Relaxed point defects in Th2ScSi2 (P4/mbm)

Each is one defect in a periodic cell, named by the atoms that it adds and removes. Nearby atoms may have rearranged, and its site needn't be the most stable one. Unless it was free, the lattice is the bulk crystal's, which may come from another functional.

One interstitial N atom (NSc12Si24Th24, net moment 6.7 μB), relaxed in r2SCAN with the lattice free:
61
Lattice="-7.4023 -7.4023 0 -7.4023 7.4023 0 0 0 -13.1208" pbc="T T T"
Sc -7.407 -7.383 -13.11
Sc -11.108 -3.682 -13.06
Sc -3.706 -3.682 -13.091
Si -8.282 -2.777 -13.099
Si -12.014 -0.856 -13.099
Sc -7.407 0.019 -13.11
Si -2.8 0.894 -13.099
Si -6.532 2.814 -13.099
Th -8.705 -5.001 -10.927
N -3.706 -3.682 -10.927
Th -6.004 -2.41 -10.927
Th -2.433 -1.384 -10.927
Th -9.789 -1.28 -10.927
Th -5.024 1.317 -10.927
Th -12.38 1.421 -10.927
Th -8.809 2.448 -10.927
Th -6.108 5.039 -10.927
Sc -11.108 -3.682 -8.795
Sc -3.706 -3.682 -8.764
Si -8.282 -2.777 -8.755
Si -12.014 -0.856 -8.755
Si -2.8 0.894 -8.755
Si -6.532 2.814 -8.755
Sc -7.407 -7.383 -8.744
Si -6.527 -4.586 -8.708
Si -4.61 -0.861 -8.708
Sc -7.407 0.019 -8.744
Si -10.204 0.899 -8.708
Si -8.287 4.624 -8.708
Th -8.744 -4.997 -6.561
Th -9.793 -1.318 -6.561
Th -5.02 1.356 -6.561
Th -6.07 5.035 -6.561
Th -6.093 -2.359 -6.539
Th -2.382 -1.295 -6.539
Th -12.432 1.333 -6.539
Th -8.721 2.396 -6.539
Sc -7.407 -7.383 -4.367
Si -6.529 -4.578 -4.367
Sc -11.108 -3.682 -4.367
Sc -3.706 -3.682 -4.367
Si -8.304 -2.786 -4.367
Si -12.004 -0.879 -4.367
Si -4.602 -0.859 -4.367
Sc -7.407 0.019 -4.367
Si -10.212 0.897 -4.367
Si -2.81 0.916 -4.367
Si -6.509 2.824 -4.367
Si -8.285 4.616 -4.367
Th -8.744 -4.997 -2.173
Th -6.093 -2.359 -2.195
Th -9.793 -1.318 -2.173
Th -2.382 -1.295 -2.195
Th -12.432 1.333 -2.195
Th -5.02 1.356 -2.173
Th -8.721 2.396 -2.195
Th -6.07 5.035 -2.173
Si -6.527 -4.586 -0.026
Si -4.61 -0.861 -0.026
Si -10.204 0.899 -0.026
Si -8.287 4.624 -0.026
